Relaxed structures: Im-3m Li(110) on P63/mmc Pt2Si3(0001)

8 cells of Li(110) on 5 of Pt2Si3(0001), with [001] along [1-100]; the film is strained by −0.7% and −2.7% in the plane and +1.4% along its normal. The learned potential PET-MAD placed the film on the substrate, for up to three pairs of terminations. DFT then relaxed up to 6 Å on each side of the interface, with the rest of the substrate held and the rest of the film rigid, and the same atoms of each slab alone.

The interface (Li40Pt20Si30), relaxed in r2SCAN+rVV10:
90
Lattice="0 6.7595 0 -9.7565 -3.3798 0 0 0 34.56" pbc="T T F"
Si -7.811 0.006 6.736
Si -3.909 0.005 6.736
Si -0.006 0.005 6.736
Si -5.86 3.385 6.736
Si -1.958 3.385 6.736
Pt -5.86 -1.121 7.529
Pt -7.811 2.259 7.529
Pt -3.909 2.259 7.529
Pt -0.006 2.259 7.529
Pt -1.958 5.638 7.529
Si -7.811 -2.249 8.476
Si -5.86 1.131 8.476
Si -1.957 1.131 8.476
Si -3.909 4.511 8.476
Si -0.006 4.511 8.476
Si -9.754 -1.129 10.028
Si -5.852 -1.129 10.028
Si -7.803 2.251 10.028
Si -3.9 2.251 10.028
Si -1.949 5.631 10.028
Pt -7.803 -2.255 10.879
Pt -9.754 1.125 10.879
Pt -5.852 1.125 10.879
Pt -1.949 1.125 10.879
Pt -3.9 4.504 10.879
Si -3.922 0.037 12.142
Si -5.871 3.419 12.134
Si -0.026 -0.005 12.197
Si -7.795 0.032 12.291
Si -2.008 3.391 12.266
Pt -7.882 -2.231 13.594
Pt -2.007 1.147 13.599
Pt -5.785 1.289 13.605
Pt -0.08 4.497 13.581
Pt -4.13 4.676 13.595
Si -7.866 2.233 14.398
Si -3.828 2.45 14.449
Si -2.042 5.614 14.4
Si -6.057 -0.935 14.463
Si -0.065 2.254 14.468
Si -7.886 -2.397 16.067
Si -1.968 0.961 16.076
Si -5.576 1.381 16.058
Si -0.041 4.431 16.065
Si -4.26 4.778 16.066
Pt -6.222 -0.806 16.845
Pt -7.726 2.079 16.754
Pt -0.048 2.108 16.838
Pt -3.618 2.568 16.828
Pt -2.139 5.452 16.757
Li -5.842 3.562 17.578
Li -3.971 0.13 17.719
Li -0.07 6.396 17.855
Li -8.279 0.151 18.377
Li -1.229 3.824 18.407
Li -7.866 -2.397 18.566
Li -5.982 1.349 18.586
Li -1.891 1.322 18.589
Li -3.882 4.488 18.849
Li -6.04 -0.688 20.388
Li -2.04 -0.573 20.522
Li -4.023 1.668 20.538
Li -9.422 -1.727 20.63
Li -8.868 1.727 20.572
Li -6.424 3.21 20.75
Li -1.898 3.322 20.95
Li -6.636 -1.825 23.1
Li -9.075 -0.135 23.1
Li -4.197 -0.135 23.1
Li -6.636 1.555 23.1
Li -1.758 1.555 23.1
Li -9.075 3.245 23.1
Li -4.197 3.245 23.1
Li -1.758 4.934 23.1
Li -9.077 -1.821 25.54
Li -6.638 -0.132 25.54
Li -1.76 -0.131 25.54
Li -9.077 1.558 25.54
Li -4.199 1.558 25.54
Li -6.638 3.248 25.54
Li -1.76 3.248 25.54
Li -4.199 4.938 25.54
Li -6.646 -1.819 27.927
Li -9.085 -0.129 27.927
Li -4.207 -0.129 27.927
Li -6.646 1.56 27.927
Li -1.767 1.56 27.927
Li -9.085 3.25 27.927
Li -4.207 3.25 27.927
Li -1.767 4.94 27.927

The strained slab of Im-3m Li(110) alone (Li40), relaxed in r2SCAN+rVV10:
40
Lattice="0 6.7595 0 -9.7565 -3.3798 0 0 0 23.04" pbc="T T F"
Li -6.909 -1.821 6.735
Li -9.374 -0.128 6.707
Li -4.476 -0.13 6.723
Li -6.914 1.559 6.731
Li -2.052 1.571 6.742
Li -9.365 3.255 6.674
Li -4.469 3.27 6.727
Li -2.03 4.948 6.72
Li -9.16 -1.835 9.085
Li -6.72 -0.143 9.115
Li -1.843 -0.14 9.113
Li -9.152 1.551 9.088
Li -4.285 1.554 9.106
Li -6.714 3.241 9.116
Li -1.846 3.256 9.124
Li -4.287 4.938 9.109
Li -6.617 -1.837 11.538
Li -9.056 -0.148 11.538
Li -4.178 -0.148 11.538
Li -6.617 1.542 11.538
Li -1.739 1.542 11.538
Li -9.056 3.232 11.538
Li -4.178 3.232 11.538
Li -1.739 4.922 11.538
Li -9.058 -1.834 13.979
Li -6.619 -0.144 13.979
Li -1.741 -0.144 13.979
Li -9.058 1.546 13.979
Li -4.18 1.546 13.979
Li -6.619 3.236 13.979
Li -1.741 3.236 13.979
Li -4.18 4.926 13.979
Li -6.627 -1.832 16.366
Li -9.066 -0.142 16.366
Li -4.188 -0.142 16.366
Li -6.627 1.548 16.366
Li -1.748 1.548 16.366
Li -9.066 3.238 16.366
Li -4.188 3.238 16.366
Li -1.748 4.928 16.366

The interface (Li40Pt20Si30), relaxed in r2SCAN+rVV10:
90
Lattice="0 6.7595 0 -9.7565 -3.3798 0 0 0 34.56" pbc="T T F"
Si -7.797 -2.232 6.583
Si -9.748 1.148 6.583
Si -5.846 1.148 6.583
Si -1.943 1.148 6.583
Si -3.895 4.528 6.583
Pt -9.748 -1.106 7.259
Pt -5.846 -1.106 7.259
Pt -7.797 2.274 7.259
Pt -3.894 2.274 7.259
Pt -1.943 5.654 7.259
Si -9.752 -3.364 8.506
Si -7.8 0.016 8.506
Si -3.898 0.016 8.506
Si -5.849 3.395 8.506
Si -1.946 3.395 8.506
Pt -5.862 -1.127 9.977
Pt -7.814 2.253 9.977
Pt -3.911 2.253 9.977
Pt -0.009 2.253 9.977
Pt -1.96 5.633 9.977
Si -7.813 -2.253 10.841
Si -5.861 1.127 10.841
Si -1.959 1.127 10.841
Si -3.91 4.507 10.841
Si -0.007 4.507 10.841
Si -5.849 -1.18 12.379
Si -7.82 2.242 12.378
Si -3.954 2.202 12.381
Si -0.019 2.257 12.395
Si -1.983 5.63 12.379
Pt -7.805 -2.273 13.246
Pt -5.912 1.048 13.25
Pt -1.992 1.118 13.246
Pt -3.889 4.432 13.248
Pt -0.024 4.536 13.224
Si -3.91 0.009 14.638
Si -5.849 3.391 14.635
Si 0 6.745 14.675
Si -7.748 -0.007 14.838
Si -2.007 3.371 14.822
Pt -0.003 4.474 15.915
Pt -7.831 -2.313 15.964
Pt -1.927 1.062 15.962
Pt -5.762 1.224 15.968
Pt -4 4.603 15.968
Si -7.827 2.158 16.848
Si -3.788 2.35 16.845
Si -0.004 2.257 16.803
Si -5.975 -1.028 16.852
Si -1.941 5.536 16.851
Li -3.9 0.038 17.72
Li -5.869 3.415 17.713
Li -0.007 6.748 17.862
Li -7.872 -1.655 18.522
Li -6.325 0.906 18.539
Li -1.901 1.726 18.519
Li -0.015 4.159 18.505
Li -3.458 4.289 18.538
Li -5.26 -1.386 20.506
Li -4.495 1.97 20.506
Li -2.513 -0.206 20.589
Li -7.231 3.192 20.61
Li -0.006 1.773 20.736
Li -9.745 2.062 20.903
Li -7.546 0.168 20.954
Li -2.216 3.555 20.951
Li -7.335 -1.538 23.226
Li -4.896 0.151 23.226
Li -0.018 0.151 23.226
Li -7.335 1.841 23.226
Li -2.457 1.841 23.226
Li -4.896 3.531 23.226
Li -0.018 3.531 23.226
Li -2.457 5.221 23.226
Li -4.899 -1.535 25.666
Li -7.338 0.155 25.666
Li -2.46 0.155 25.666
Li -4.899 1.845 25.666
Li -0.021 1.845 25.666
Li -7.338 3.535 25.666
Li -2.46 3.535 25.666
Li -0.021 5.225 25.666
Li -7.345 -1.533 28.053
Li -4.906 0.157 28.053
Li -0.028 0.157 28.053
Li -7.345 1.847 28.053
Li -2.467 1.847 28.053
Li -4.906 3.537 28.053
Li -0.028 3.537 28.053
Li -2.467 5.227 28.053

The interface (Li40Pt20Si30), relaxed in r2SCAN+rVV10:
90
Lattice="0 6.7595 0 -9.7565 -3.3798 0 0 0 34.56" pbc="T T F"
Pt -7.816 -2.249 6.642
Pt -5.864 1.131 6.642
Pt -1.962 1.131 6.642
Pt -3.913 4.511 6.642
Pt -0.01 4.511 6.642
Si -5.865 -1.123 7.239
Si -7.816 2.257 7.239
Si -3.913 2.257 7.239
Si -0.011 2.257 7.239
Si -1.962 5.636 7.239
Si -7.813 -2.246 8.973
Si -5.861 1.134 8.973
Si -1.959 1.134 8.973
Si -3.91 4.514 8.973
Si -0.007 4.514 8.973
Pt -5.862 -1.119 9.721
Pt -7.813 2.261 9.721
Pt -3.91 2.261 9.721
Pt -0.008 2.261 9.721
Pt -1.959 5.641 9.721
Si -7.811 0.006 11.08
Si -3.908 0.006 11.08
Si -0.006 0.006 11.08
Si -5.86 3.386 11.08
Si -1.957 3.386 11.08
Pt -7.824 2.241 12.435
Pt -3.915 2.239 12.429
Pt -0.004 2.24 12.435
Pt -5.871 -1.136 12.456
Pt -1.955 5.623 12.456
Si -7.817 -2.267 13.319
Si -5.867 1.124 13.307
Si -1.961 1.125 13.307
Si -3.914 4.5 13.285
Si -0.009 4.492 13.318
Si -7.804 2.249 14.826
Si -0.003 2.248 14.827
Si -3.904 2.253 14.823
Si -5.881 -1.12 14.874
Si -1.927 5.64 14.875
Pt -3.904 4.503 15.735
Pt -7.845 -2.283 15.8
Pt -9.718 1.097 15.799
Pt -5.851 1.159 15.783
Pt -1.956 1.159 15.784
Si -3.906 -0.029 16.712
Si -7.744 -0.046 16.783
Si -5.831 3.442 16.771
Si -1.977 3.442 16.768
Si -0.067 6.713 16.78
Li -7.794 2.235 17.732
Li -0.012 2.23 17.737
Li -3.9 2.235 17.841
Li -7.313 -2.011 18.442
Li -5.799 0.522 18.42
Li -2.005 0.514 18.422
Li -0.487 4.743 18.441
Li -3.901 4.834 18.406
Li -8.419 0.287 20.449
Li -9.129 -3.087 20.452
Li -6.395 2.433 20.574
Li -1.391 2.425 20.578
Li -3.901 0.458 20.675
Li -6.148 -1.291 20.91
Li -3.891 3.608 20.87
Li -1.649 5.473 20.913
Li -8.79 -1.27 23.195
Li -3.911 -1.27 23.195
Li -6.351 0.42 23.195
Li -1.472 0.42 23.195
Li -8.79 2.109 23.195
Li -3.911 2.109 23.195
Li -6.351 3.799 23.195
Li -1.472 3.799 23.195
Li -8.792 -2.957 25.636
Li -6.353 -1.267 25.636
Li -8.792 0.423 25.636
Li -3.914 0.423 25.636
Li -6.353 2.113 25.636
Li -1.475 2.113 25.636
Li -3.914 3.803 25.636
Li -1.475 5.493 25.636
Li -8.8 -1.265 28.023
Li -3.921 -1.265 28.023
Li -6.36 0.425 28.023
Li -1.482 0.425 28.023
Li -8.8 2.115 28.023
Li -3.921 2.115 28.023
Li -6.36 3.805 28.023
Li -1.482 3.805 28.023
